Relaxed structures from a DFT study of C on N's site in Al7BN8 (Cm)

They can include metastable forms and reference structures, such as a clean host or a free molecule. Learned potentials proposed many of the starting structures, and made any amorphous part.

A periodic cell (Al42B6CN47, charge -1), relaxed in HSE06:
96
Lattice="9.7657 0 0.0055 4.8829 -9.1373 0.0027 -0.0177 0 -10.5579" pbc="T T T"
Al 4.866 -3.034 -10.551
Al 5.003 -6.082 -10.526
Al 9.749 -6.099 -10.539
N 12.891 -6.1 -10.529
N 8.027 -3.069 -10.532
Al 9.901 -3.067 -10.531
Al 0.009 -0.004 -10.531
N 3.13 -0.02 -10.509
Al 5.014 -0.016 -10.525
Al 2.506 -1.58 -9.685
N 5.578 -1.55 -9.686
Al 7.359 -7.672 -9.6
N 5.487 -7.619 -9.639
N 10.358 -7.599 -9.622
Al 12.248 -7.588 -9.633
Al 2.506 -4.602 -9.637
N 10.388 -4.609 -9.627
N 5.48 -4.533 -9.627
Al 7.367 -4.538 -9.625
Al 7.429 -1.563 -9.641
N 10.382 -1.524 -9.645
N 3.233 -1.907 -8.073
Al 4.917 -7.582 -7.853
Al 5.003 -1.605 -7.915
Al 9.858 -7.655 -7.829
N 12.763 -7.505 -7.79
N 3.014 -4.825 -7.777
Al 4.926 -4.558 -7.848
Al 9.851 -4.576 -7.848
N 7.939 -4.436 -7.79
N 7.943 -1.677 -7.783
Al 9.895 -1.529 -7.83
N 7.935 -7.695 -7.726
C 5.733 -9.088 -6.976
N 5.533 -6.056 -6.989
N 10.575 -6.119 -6.994
B 12.214 -6.13 -7.012
Al 7.367 -6.031 -6.955
Al 2.512 -3.151 -7.013
N 5.769 -3.071 -6.994
N 10.435 -3.083 -6.978
B 7.359 -3.048 -6.992
N 5.537 -0.059 -7.012
Al 7.398 -0.031 -6.973
B 7.214 -8.747 -6.773
N 7.883 -9.061 -5.373
N 12.743 -6.111 -5.381
N 7.88 -3.041 -5.374
Al 9.785 -9.134 -5.287
Al 4.876 -6.1 -5.272
N 3.138 -3.043 -5.268
Al 5.018 -3.048 -5.265
Al 9.778 -3.038 -5.268
Al 4.974 -9.136 -5.22
N 8.008 -6.074 -5.229
Al 9.892 -6.094 -5.242
N 7.977 -0.005 -5.221
N 5.5 -4.593 -4.352
Al 2.5 -4.54 -4.379
Al 2.487 -1.541 -4.391
N 5.489 -1.5 -4.356
N 5.489 -7.576 -4.306
N 10.375 -7.639 -4.341
Al 12.255 -7.648 -4.342
Al 7.369 -7.543 -4.302
Al 7.381 -4.584 -4.343
N 10.383 -4.548 -4.348
Al 7.375 -1.496 -4.341
N 10.379 -1.55 -4.321
Al 9.849 -7.608 -2.561
Al 4.964 -4.56 -2.578
Al 9.847 -4.59 -2.573
Al 4.961 -1.538 -2.577
Al 9.856 -1.52 -2.552
N 12.807 -7.751 -2.493
Al 4.958 -7.627 -2.542
N 7.93 -7.479 -2.475
N 7.928 -4.703 -2.497
N 3.046 -4.46 -2.542
N 3.049 -1.644 -2.54
N 7.932 -1.395 -2.495
N 5.72 -6.084 -1.718
B 7.345 -6.095 -1.69
N 10.431 -6.096 -1.697
Al 12.271 -6.094 -1.693
B 2.467 -3.081 -1.736
N 5.552 -3.051 -1.716
N 10.597 -3.067 -1.735
Al 7.39 -3.048 -1.688
N 0.674 -0.004 -1.696
Al 2.513 -0.012 -1.684
N 5.718 -0.002 -1.728
B 7.353 -0.001 -1.703
N 2.986 -3.09 -0.224
N 12.775 -9.132 -0.116
N 7.866 -6.103 -0.093

A periodic cell (Al42B6CN47, charge +1, net moment 2 μB), relaxed in HSE06:
96
Lattice="9.7657 0 0.0055 4.8829 -9.1373 0.0027 -0.0177 0 -10.5579" pbc="T T T"
Al 5.01 -6.082 -10.545
N 12.898 -6.093 -10.529
Al 9.892 -3.057 -10.542
N 8.015 -3.046 -10.533
N 3.118 -0.001 -10.532
Al 4.996 -0.001 -10.54
Al 12.23 -7.583 -9.67
Al 7.347 -1.557 -9.673
N 5.488 -7.645 -9.625
Al 7.384 -7.646 -9.637
N 10.364 -7.587 -9.642
Al 2.486 -4.603 -9.645
N 10.368 -4.595 -9.627
N 5.484 -4.543 -9.629
Al 7.368 -4.535 -9.643
N 5.481 -1.551 -9.645
Al 2.5 -1.493 -9.64
N 10.37 -1.493 -9.623
Al 9.874 -7.617 -7.855
Al 4.841 -7.488 -7.919
Al 4.949 -4.567 -7.854
Al 9.832 -4.571 -7.851
Al 9.724 -1.649 -7.914
Al 4.989 -1.52 -7.858
N 7.969 -7.735 -7.799
N 12.754 -7.478 -7.802
N 3.029 -4.7 -7.791
N 7.912 -4.44 -7.79
N 7.87 -1.664 -7.805
N 3.085 -1.404 -7.803
B 7.481 -9.129 -7.008
N 5.539 -6.099 -6.991
Al 7.389 -6.1 -6.98
N 10.593 -6.08 -6.999
B 12.2 -6.066 -6.978
N 5.707 -3.058 -7.002
B 7.317 -3.068 -6.984
Al 2.507 -3.037 -6.983
N 10.423 -3.04 -6.988
C 0.986 -0.004 -7.036
N 5.547 0 -6.99
Al 7.373 -0.001 -6.982
N 12.74 -6.09 -5.4
N 7.857 -3.048 -5.403
N 3.017 0.001 -5.392
Al 4.87 -6.087 -5.271
N 8.01 -6.092 -5.254
Al 9.753 -3.053 -5.269
N 3.127 -3.045 -5.257
Al 4.906 0 -5.266
Al 9.888 -6.089 -5.246
Al 5.005 -3.049 -5.249
N 7.982 -0.001 -5.247
Al 0.044 -0.002 -5.146
N 5.497 -7.591 -4.358
Al 7.391 -7.584 -4.362
Al 12.242 -7.632 -4.352
N 5.491 -4.598 -4.354
Al 7.373 -4.606 -4.36
Al 2.491 -4.531 -4.362
N 10.375 -4.541 -4.351
Al 2.508 -1.553 -4.365
Al 7.359 -1.506 -4.354
N 10.379 -1.548 -4.355
N 10.373 -7.632 -4.345
N 5.49 -1.505 -4.348
Al 4.957 -7.622 -2.563
Al 9.839 -7.602 -2.565
Al 4.957 -4.555 -2.575
Al 9.839 -4.584 -2.573
Al 4.956 -1.537 -2.569
Al 9.841 -1.518 -2.56
N 12.806 -7.745 -2.515
N 7.918 -7.483 -2.513
N 7.921 -4.704 -2.514
N 3.038 -4.434 -2.517
N 3.036 -1.654 -2.516
N 7.924 -1.394 -2.517
N 5.716 -6.092 -1.737
B 7.344 -6.093 -1.72
N 10.432 -6.09 -1.708
Al 12.271 -6.087 -1.697
Al 7.387 -3.052 -1.701
B 2.46 -3.046 -1.722
N 5.548 -3.048 -1.711
N 10.599 -3.046 -1.734
N 0.664 0 -1.715
Al 2.505 0 -1.7
N 5.716 0 -1.736
B 7.339 -0.001 -1.725
N 7.859 -6.092 -0.121
N 2.976 -3.047 -0.125
N 7.866 -0.001 -0.128
Al 9.76 -6.089 0.002
Al 4.877 -3.05 -0.001
Al 9.761 -0.001 0.001

A periodic cell (Al42B6CN47, charge +3), relaxed in DD-RSH-CAM:
96
Lattice="9.7657 0 0.0055 4.8829 -9.1373 0.0027 -0.0177 0 -10.5579" pbc="T T T"
N 12.889 -6.09 -10.533
N 8.006 -3.04 -10.536
Al 7.363 -7.614 -9.751
Al 2.481 -1.516 -9.753
N 10.35 -7.585 -9.675
Al 12.196 -7.591 -9.729
N 5.467 -1.545 -9.678
Al 7.314 -1.538 -9.731
N 5.475 -7.636 -9.637
Al 2.468 -4.613 -9.645
N 10.35 -4.588 -9.612
N 5.467 -4.542 -9.614
Al 7.351 -4.517 -9.642
N 10.359 -1.495 -9.634
Al 4.705 -7.263 -8.06
Al 9.589 -1.868 -8.058
N 7.978 -7.747 -7.937
Al 9.925 -7.606 -7.895
Al 5.043 -1.525 -7.898
N 3.095 -1.383 -7.939
N 12.698 -7.489 -7.835
N 3.015 -4.687 -7.782
Al 9.825 -4.595 -7.84
Al 4.941 -4.534 -7.844
N 7.898 -4.444 -7.778
N 7.816 -1.639 -7.84
B 7.681 -9.134 -7.468
N 10.386 -9.134 -6.974
Al 12.245 -9.133 -6.979
N 5.526 -6.106 -6.995
Al 7.371 -6.113 -6.986
N 10.566 -6.082 -6.991
B 12.168 -6.03 -6.953
B 7.286 -3.104 -6.954
Al 2.49 -3.017 -6.989
N 5.685 -3.049 -6.994
N 10.41 -3.023 -6.992
C 6.952 -9.135 -6.123
N 12.723 -6.083 -5.42
N 7.841 -3.049 -5.422
N 12.939 -9.134 -5.281
Al 4.849 -6.079 -5.267
N 7.982 -6.121 -5.255
Al 9.733 -3.051 -5.264
N 3.1 -3.009 -5.258
Al 9.803 -9.133 -5.226
Al 9.868 -6.098 -5.234
Al 4.986 -3.032 -5.237
Al 5.028 -9.133 -5.088
N 7.814 -9.134 -5.089
Al 12.256 -7.639 -4.365
N 5.474 -4.586 -4.37
Al 7.354 -4.591 -4.373
Al 2.472 -4.54 -4.376
N 10.358 -4.544 -4.368
Al 7.374 -1.492 -4.367
N 10.372 -7.634 -4.344
N 5.46 -7.544 -4.297
N 10.343 -1.586 -4.295
N 5.489 -1.495 -4.347
Al 7.311 -7.449 -4.178
Al 2.429 -1.681 -4.181
Al 9.851 -7.591 -2.554
Al 4.947 -4.55 -2.588
Al 9.83 -4.581 -2.585
Al 4.967 -1.539 -2.558
N 12.777 -7.74 -2.521
Al 4.912 -7.609 -2.527
N 7.911 -4.694 -2.533
N 3.029 -4.436 -2.536
Al 9.794 -1.521 -2.524
N 7.894 -1.388 -2.522
N 7.927 -7.448 -2.444
N 3.044 -1.682 -2.447
N 5.533 -9.134 -1.711
Al 7.371 -9.133 -1.713
N 10.583 -9.134 -1.74
B 12.2 -9.134 -1.739
N 5.706 -6.076 -1.737
B 7.341 -6.059 -1.7
N 10.425 -6.074 -1.71
Al 12.256 -6.075 -1.707
B 2.459 -3.071 -1.703
N 5.542 -3.056 -1.713
Al 7.373 -3.055 -1.71
N 10.589 -3.053 -1.734
N 12.738 -9.134 -0.146
N 7.851 -6.05 -0.128
N 2.968 -3.08 -0.133
N 7.996 -9.134 -0.001
Al 9.871 -9.134 -0.005
Al 14.62 -9.134 -0.004
Al 5.013 -6.053 -0.018
Al 9.75 -6.073 -0.011
Al 4.867 -3.058 -0.014
Al 9.895 -3.078 -0.016

A periodic cell (Al42B6CN47, charge +2, net moment 1 μB), relaxed in DD-RSH-CAM:
96
Lattice="9.7657 0 0.0055 4.8829 -9.1373 0.0027 -0.0177 0 -10.5579" pbc="T T T"
N 8 -3.068 -10.552
Al 5.01 -6.08 -10.545
N 12.899 -6.062 -10.532
Al 4.85 -3.041 -10.538
N 3.115 -0.011 -10.496
Al 4.997 -0.017 -10.514
Al 7.422 -1.468 -9.875
Al 12.245 -7.556 -9.682
Al 2.346 -1.458 -9.69
N 10.266 -1.527 -9.72
N 5.506 -7.651 -9.646
Al 7.395 -7.643 -9.617
N 10.376 -7.602 -9.63
Al 2.467 -4.58 -9.648
N 10.344 -4.608 -9.624
N 5.476 -4.545 -9.612
Al 7.346 -4.532 -9.634
N 5.531 -1.567 -9.645
N 7.816 -1.28 -8.053
Al 9.616 -1.648 -7.987
Al 4.92 -7.536 -7.933
Al 4.907 -4.603 -7.857
Al 5.909 -1.594 -7.857
Al 9.899 -7.647 -7.848
N 12.813 -7.354 -7.809
N 3.006 -4.592 -7.795
Al 9.83 -4.624 -7.848
N 8.001 -7.695 -7.741
N 7.9 -4.496 -7.719
N 2.294 -1.033 -7.619
C 1.073 -0.275 -7.176
Al 12.327 -8.942 -6.981
N 5.543 -6.125 -6.989
N 10.612 -6.104 -6.992
B 12.218 -6.043 -6.972
N 10.29 -3.076 -7.021
Al 2.349 -3.006 -6.951
N 5.594 -0.023 -6.972
B 7.536 -8.914 -6.855
Al 7.383 -6.143 -6.92
N 5.8 -3.198 -6.927
B 7.261 -3.527 -6.727
N 12.756 -6.07 -5.405
N 7.855 -3.142 -5.379
N 7.941 -9.074 -5.342
N 12.944 -9.136 -5.274
Al 4.88 -6.102 -5.268
Al 9.753 -3.086 -5.271
N 3.117 -3.007 -5.294
Al 4.941 -0.004 -5.257
N 8.024 -6.097 -5.212
Al 9.909 -6.104 -5.237
Al 4.985 -3.057 -5.221
Al 0.148 -0.028 -5.205
N 5.526 -7.606 -4.375
Al 12.28 -7.63 -4.361
N 10.394 -4.554 -4.356
Al 2.503 -4.519 -4.365
N 10.398 -1.576 -4.377
Al 2.519 -1.532 -4.356
N 5.511 -1.517 -4.356
Al 7.38 -1.504 -4.38
Al 7.411 -7.568 -4.302
N 10.413 -7.641 -4.343
Al 7.359 -4.662 -4.278
N 5.479 -4.609 -4.335
Al 4.973 -7.623 -2.585
Al 9.864 -7.602 -2.562
Al 4.951 -4.555 -2.554
Al 9.857 -4.595 -2.579
Al 4.977 -1.535 -2.566
Al 9.85 -1.522 -2.583
N 7.935 -1.414 -2.553
N 12.82 -7.718 -2.545
N 7.941 -7.478 -2.475
N 7.934 -4.721 -2.486
N 3.041 -4.412 -2.518
N 3.051 -1.645 -2.519
B 12.231 -9.081 -1.751
N 10.605 -3.054 -1.758
Al 7.404 -9.134 -1.689
N 10.597 -9.134 -1.728
N 5.722 -6.096 -1.731
B 7.352 -6.102 -1.691
N 10.443 -6.092 -1.702
Al 12.278 -6.072 -1.702
Al 7.38 -3.065 -1.719
B 2.451 -3.035 -1.744
N 5.543 -3.048 -1.697
N 0.686 -0.002 -1.75
N 12.767 -9.06 -0.239
Al 4.88 -9.119 -0.055
N 7.867 -6.095 -0.085
N 2.963 -3.015 -0.084
Al 9.766 -6.105 0.004
Al 9.886 -3.095 -0.029

A periodic cell (Al42B6CN47, charge +1), relaxed in DD-RSH-CAM:
96
Lattice="9.7657 0 0.0055 4.8829 -9.1373 0.0027 -0.0177 0 -10.5579" pbc="T T T"
Al 5.002 -6.067 -10.552
N 7.997 -3.069 -10.551
Al 9.748 -6.101 -10.55
N 12.888 -6.047 -10.532
Al 4.844 -3.027 -10.53
N 3.117 -0.002 -10.501
Al 4.999 -0.013 -10.51
Al 7.446 -1.464 -9.859
N 5.505 -7.62 -9.691
Al 12.255 -7.545 -9.665
N 10.25 -1.512 -9.719
Al 7.385 -7.634 -9.626
N 10.38 -7.597 -9.629
Al 2.464 -4.565 -9.638
N 10.34 -4.604 -9.619
N 5.472 -4.534 -9.615
Al 7.342 -4.53 -9.63
N 5.545 -1.558 -9.643
Al 2.335 -1.424 -9.645
N 7.824 -1.286 -8.04
Al 4.984 -7.615 -7.936
Al 4.899 -4.615 -7.857
Al 5.92 -1.59 -7.852
Al 9.664 -1.579 -7.942
N 7.992 -7.699 -7.756
Al 9.887 -7.652 -7.848
N 12.826 -7.349 -7.81
N 2.999 -4.579 -7.789
Al 9.828 -4.615 -7.84
N 7.895 -4.499 -7.719
N 2.299 -1.075 -7.652
C 0.958 -0.151 -7.111
Al 12.343 -8.936 -6.976
N 5.538 -6.128 -7.003
N 10.606 -6.107 -6.994
B 12.221 -6.05 -6.98
N 10.28 -3.076 -7.01
N 5.601 -0.019 -6.972
B 7.454 -8.937 -6.876
Al 7.373 -6.154 -6.928
N 5.795 -3.199 -6.929
Al 2.34 -2.963 -6.948
B 7.258 -3.528 -6.728
N 12.752 -6.078 -5.403
N 7.848 -3.15 -5.374
N 7.929 -9.091 -5.345
Al 4.879 -6.126 -5.283
Al 9.75 -3.091 -5.263
N 3.11 -3.015 -5.283
Al 0.175 -0.079 -5.253
Al 4.926 -0.012 -5.265
N 8.054 -0.008 -5.263
N 8.017 -6.107 -5.215
Al 9.904 -6.113 -5.239
Al 4.977 -3.064 -5.224
N 5.514 -7.626 -4.377
Al 12.281 -7.644 -4.362
N 10.388 -4.568 -4.351
Al 2.498 -4.527 -4.369
Al 2.503 -1.54 -4.35
N 5.505 -1.525 -4.354
Al 7.376 -1.503 -4.379
Al 7.394 -7.585 -4.313
N 10.407 -7.65 -4.343
Al 7.351 -4.671 -4.283
N 5.471 -4.619 -4.341
N 10.385 -1.606 -4.337
Al 4.97 -7.627 -2.596
Al 9.855 -7.603 -2.566
Al 4.945 -4.556 -2.56
Al 9.854 -4.593 -2.574
Al 4.97 -1.535 -2.566
Al 9.841 -1.526 -2.571
N 12.814 -7.716 -2.54
N 7.934 -7.478 -2.48
N 7.929 -4.716 -2.489
N 3.035 -4.414 -2.515
N 3.047 -1.646 -2.511
N 7.924 -1.414 -2.542
N 0.681 -0.002 -1.751
Al 7.398 -9.134 -1.685
N 10.591 -9.133 -1.727
B 12.225 -9.08 -1.744
N 5.715 -6.09 -1.741
B 7.346 -6.098 -1.695
N 10.436 -6.093 -1.701
Al 12.271 -6.071 -1.699
Al 7.372 -3.063 -1.714
N 10.6 -3.058 -1.742
B 2.445 -3.028 -1.732
N 5.534 -3.049 -1.696
N 12.763 -9.052 -0.235
Al 4.881 -9.103 -0.056
N 7.869 -6.085 -0.092
N 2.958 -2.997 -0.069
Al 9.884 -3.083 -0.011

A periodic cell (Al42B6CN47, net moment 1 μB), relaxed in DD-RSH-CAM:
96
Lattice="9.7657 0 0.0055 4.8829 -9.1373 0.0027 -0.0177 0 -10.5579" pbc="T T T"
Al 5.012 -6.089 -10.523
N 12.9 -6.091 -10.53
N 8.017 -3.053 -10.538
Al 9.895 -3.058 -10.545
Al -0.007 -0.006 -10.539
N 3.126 -0.001 -10.53
Al 5.007 -0.001 -10.536
Al 7.372 -1.563 -9.656
Al 7.377 -7.651 -9.628
N 5.487 -7.641 -9.6
N 10.381 -7.591 -9.641
Al 12.254 -7.58 -9.649
Al 2.491 -4.602 -9.646
N 10.375 -4.602 -9.637
N 5.492 -4.538 -9.632
Al 7.374 -4.537 -9.643
Al 2.498 -1.497 -9.638
N 5.501 -1.549 -9.648
N 10.377 -1.519 -9.642
Al 9.869 -7.626 -7.856
Al 4.955 -4.556 -7.854
Al 9.839 -4.577 -7.856
Al 9.803 -1.608 -7.872
Al 4.991 -1.515 -7.863
N 7.967 -7.729 -7.805
Al 4.898 -7.523 -7.828
N 12.775 -7.468 -7.791
N 3.037 -4.694 -7.8
N 7.921 -4.448 -7.798
N 7.896 -1.676 -7.803
N 3.1 -1.417 -7.813
C 0.895 -0.027 -7.059
Al 7.385 -6.098 -6.979
N 10.595 -6.092 -7.003
B 12.21 -6.083 -6.991
N 5.544 -6.048 -6.98
N 10.432 -3.083 -6.992
Al 2.506 -3.039 -6.988
N 5.716 -3.042 -7.005
B 7.333 -3.05 -7
B 2.528 -0.008 -7.024
N 5.563 -0.001 -6.993
Al 7.398 -0.006 -6.981
N 7.896 -9.134 -5.388
N 12.747 -6.085 -5.393
N 7.867 -3.043 -5.398
Al 9.785 -9.134 -5.273
Al 4.881 -6.073 -5.267
N 8.017 -6.09 -5.252
Al 9.895 -6.084 -5.251
N 3.134 -3.039 -5.257
Al 5.014 -3.041 -5.253
Al 9.765 -3.038 -5.282
Al 4.955 -9.095 -5.209
N 12.873 -9.129 -5.237
Al 7.382 -7.583 -4.366
Al 12.25 -7.632 -4.353
Al 7.38 -4.6 -4.365
Al 2.495 -4.526 -4.368
N 10.379 -4.534 -4.353
Al 2.499 -1.542 -4.376
N 5.501 -1.498 -4.351
Al 7.375 -1.494 -4.358
N 10.376 -1.524 -4.365
N 5.494 -7.569 -4.334
N 10.377 -7.628 -4.348
N 5.499 -4.583 -4.347
Al 4.964 -7.619 -2.556
Al 9.845 -7.6 -2.571
Al 4.966 -4.553 -2.571
Al 9.846 -4.581 -2.577
Al 4.962 -1.533 -2.576
Al 9.85 -1.504 -2.57
N 12.809 -7.741 -2.509
N 7.926 -7.486 -2.514
N 7.927 -4.699 -2.517
N 3.046 -4.439 -2.521
N 3.041 -1.649 -2.522
N 7.931 -1.393 -2.515
N 5.552 -9.132 -1.7
Al 7.391 -9.136 -1.694
N 10.601 -9.135 -1.732
B 12.23 -9.135 -1.714
N 5.719 -6.087 -1.721
B 7.347 -6.093 -1.712
N 10.436 -6.089 -1.711
Al 12.274 -6.087 -1.694
B 2.465 -3.045 -1.724
N 5.554 -3.042 -1.713
Al 7.392 -3.048 -1.701
N 10.603 -3.045 -1.742
N 7.87 -6.097 -0.119
N 2.991 -3.048 -0.128
N 7.879 -0.001 -0.118
Al 9.77 -6.096 0.002
Al 4.889 -3.045 -0.001

A periodic cell (Al42B6CN47, charge -1), relaxed in DD-RSH-CAM:
96
Lattice="9.7657 0 0.0055 4.8829 -9.1373 0.0027 -0.0177 0 -10.5579" pbc="T T T"
Al 5.003 -6.083 -10.526
Al 9.751 -6.101 -10.54
N 12.89 -6.101 -10.528
N 8.026 -3.069 -10.53
Al 9.9 -3.069 -10.532
Al 0.011 -0.005 -10.532
N 3.129 -0.023 -10.507
Al 5.015 -0.017 -10.525
Al 2.507 -1.585 -9.686
N 5.574 -1.551 -9.685
Al 7.358 -7.673 -9.6
N 5.487 -7.618 -9.639
N 10.359 -7.6 -9.623
Al 12.248 -7.589 -9.636
Al 2.503 -4.605 -9.639
N 10.386 -4.609 -9.626
N 5.478 -4.534 -9.627
Al 7.365 -4.538 -9.627
Al 7.423 -1.564 -9.644
N 10.382 -1.528 -9.647
N 3.241 -1.921 -8.084
Al 4.914 -7.576 -7.853
Al 5.003 -1.606 -7.914
Al 9.856 -7.653 -7.831
N 12.761 -7.508 -7.792
N 3.013 -4.823 -7.779
Al 4.927 -4.559 -7.848
Al 9.849 -4.578 -7.847
N 7.938 -4.438 -7.793
N 7.941 -1.677 -7.788
Al 9.894 -1.535 -7.832
N 7.934 -7.69 -7.723
C 5.733 -9.086 -6.974
N 5.534 -6.053 -6.988
N 10.577 -6.12 -6.995
B 12.217 -6.13 -7.016
Al 7.368 -6.027 -6.951
Al 2.516 -3.151 -7.017
N 5.769 -3.071 -6.995
N 10.439 -3.087 -6.981
B 7.358 -3.048 -6.991
N 5.537 -0.055 -7.012
Al 7.398 -0.034 -6.972
B 7.215 -8.739 -6.767
N 7.886 -9.054 -5.369
N 12.748 -6.11 -5.38
N 7.885 -3.042 -5.372
Al 9.784 -9.134 -5.285
Al 4.879 -6.098 -5.271
N 3.136 -3.045 -5.269
Al 5.018 -3.045 -5.266
Al 9.78 -3.039 -5.27
Al 4.972 -9.135 -5.214
N 8.008 -6.072 -5.225
Al 9.892 -6.091 -5.245
N 7.974 -0.003 -5.219
N 5.5 -4.588 -4.352
Al 2.501 -4.542 -4.379
Al 2.487 -1.54 -4.395
N 5.489 -1.499 -4.353
N 5.487 -7.575 -4.301
N 10.376 -7.636 -4.341
Al 12.255 -7.645 -4.343
Al 7.365 -7.539 -4.301
Al 7.379 -4.582 -4.345
N 10.384 -4.549 -4.347
N 10.379 -1.551 -4.319
Al 7.374 -1.496 -4.344
Al 9.849 -7.608 -2.561
Al 4.963 -4.559 -2.578
Al 9.847 -4.589 -2.572
Al 4.958 -1.538 -2.576
Al 9.855 -1.521 -2.552
N 12.805 -7.75 -2.494
Al 4.957 -7.627 -2.54
N 7.93 -7.479 -2.478
N 7.928 -4.701 -2.499
N 3.045 -4.463 -2.544
N 3.046 -1.64 -2.542
N 7.93 -1.398 -2.498
N 5.718 -6.083 -1.717
B 7.344 -6.094 -1.687
N 10.433 -6.097 -1.7
Al 12.272 -6.095 -1.692
B 2.47 -3.083 -1.731
N 5.554 -3.05 -1.719
N 10.598 -3.066 -1.735
Al 7.391 -3.049 -1.685
N 0.676 -0.005 -1.698
Al 2.514 -0.01 -1.682
N 5.718 -0.002 -1.728
B 7.354 -0.003 -1.7
N 2.99 -3.091 -0.221
N 12.779 -9.134 -0.113
N 7.87 -6.103 -0.09
Al 4.886 -3.036 0.003

A periodic cell (Al42B6CN47, charge +1, net moment 2 μB), relaxed in DD-RSH-CAM:
96
Lattice="9.7657 0 0.0055 4.8829 -9.1373 0.0027 -0.0177 0 -10.5579" pbc="T T T"
Al 5.008 -6.08 -10.547
N 12.896 -6.092 -10.528
Al 9.891 -3.059 -10.544
N 8.013 -3.047 -10.532
N 3.116 -0.001 -10.53
Al 4.995 -0.001 -10.54
Al 12.227 -7.583 -9.673
Al 7.344 -1.557 -9.675
N 5.486 -7.641 -9.627
Al 7.382 -7.646 -9.638
N 10.364 -7.588 -9.642
Al 2.484 -4.603 -9.646
N 10.367 -4.595 -9.627
N 5.484 -4.544 -9.629
Al 7.367 -4.535 -9.644
Al 2.498 -1.493 -9.64
N 5.481 -1.55 -9.646
N 10.368 -1.497 -9.625
Al 9.876 -7.618 -7.856
Al 4.835 -7.474 -7.927
Al 4.95 -4.564 -7.854
Al 9.833 -4.574 -7.851
Al 9.719 -1.662 -7.922
Al 4.991 -1.52 -7.86
N 7.973 -7.733 -7.8
N 12.754 -7.48 -7.805
N 3.029 -4.697 -7.792
N 7.913 -4.443 -7.791
N 7.87 -1.662 -7.808
N 3.089 -1.406 -7.804
B 7.491 -9.129 -7.006
N 5.539 -6.096 -6.993
Al 7.389 -6.101 -6.979
N 10.592 -6.08 -6.998
B 12.199 -6.065 -6.977
N 5.706 -3.057 -7.001
B 7.317 -3.07 -6.982
Al 2.506 -3.036 -6.982
N 10.422 -3.043 -6.989
C 0.992 -0.003 -7.033
N 5.549 -0.001 -6.991
Al 7.373 -0.001 -6.98
N 12.743 -6.089 -5.397
N 7.86 -3.048 -5.401
N 3.025 0.001 -5.388
Al 4.872 -6.087 -5.273
N 8.009 -6.092 -5.253
Al 9.756 -3.053 -5.269
N 3.126 -3.044 -5.257
Al 4.91 0 -5.265
Al 9.887 -6.09 -5.246
Al 5.004 -3.049 -5.249
N 7.979 -0.001 -5.244
Al 0.036 -0.001 -5.13
N 5.495 -7.591 -4.356
Al 7.39 -7.584 -4.364
Al 12.239 -7.632 -4.352
N 5.49 -4.597 -4.355
Al 7.371 -4.607 -4.361
Al 2.489 -4.529 -4.363
N 10.373 -4.542 -4.352
Al 2.507 -1.553 -4.366
Al 7.356 -1.507 -4.354
N 10.378 -1.548 -4.353
N 10.373 -7.63 -4.344
N 5.49 -1.506 -4.348
Al 4.958 -7.621 -2.56
Al 9.84 -7.601 -2.565
Al 4.957 -4.554 -2.576
Al 9.84 -4.585 -2.573
Al 4.957 -1.537 -2.569
Al 9.842 -1.518 -2.558
N 12.806 -7.742 -2.517
N 7.918 -7.486 -2.515
N 7.921 -4.701 -2.517
N 3.039 -4.438 -2.519
N 3.036 -1.651 -2.518
N 7.925 -1.397 -2.519
N 5.715 -6.09 -1.736
B 7.344 -6.093 -1.72
N 10.432 -6.09 -1.709
Al 12.27 -6.086 -1.695
Al 7.386 -3.052 -1.699
B 2.461 -3.046 -1.722
N 5.549 -3.048 -1.712
N 10.598 -3.048 -1.733
N 0.664 0 -1.715
Al 2.504 0 -1.697
N 5.714 0 -1.735
B 7.339 -0.001 -1.724
N 7.862 -6.092 -0.119
N 2.98 -3.047 -0.123
N 7.869 -0.001 -0.125
Al 9.761 -6.09 0
Al 4.878 -3.049 -0.002
Al 9.763 -0.001 0.001
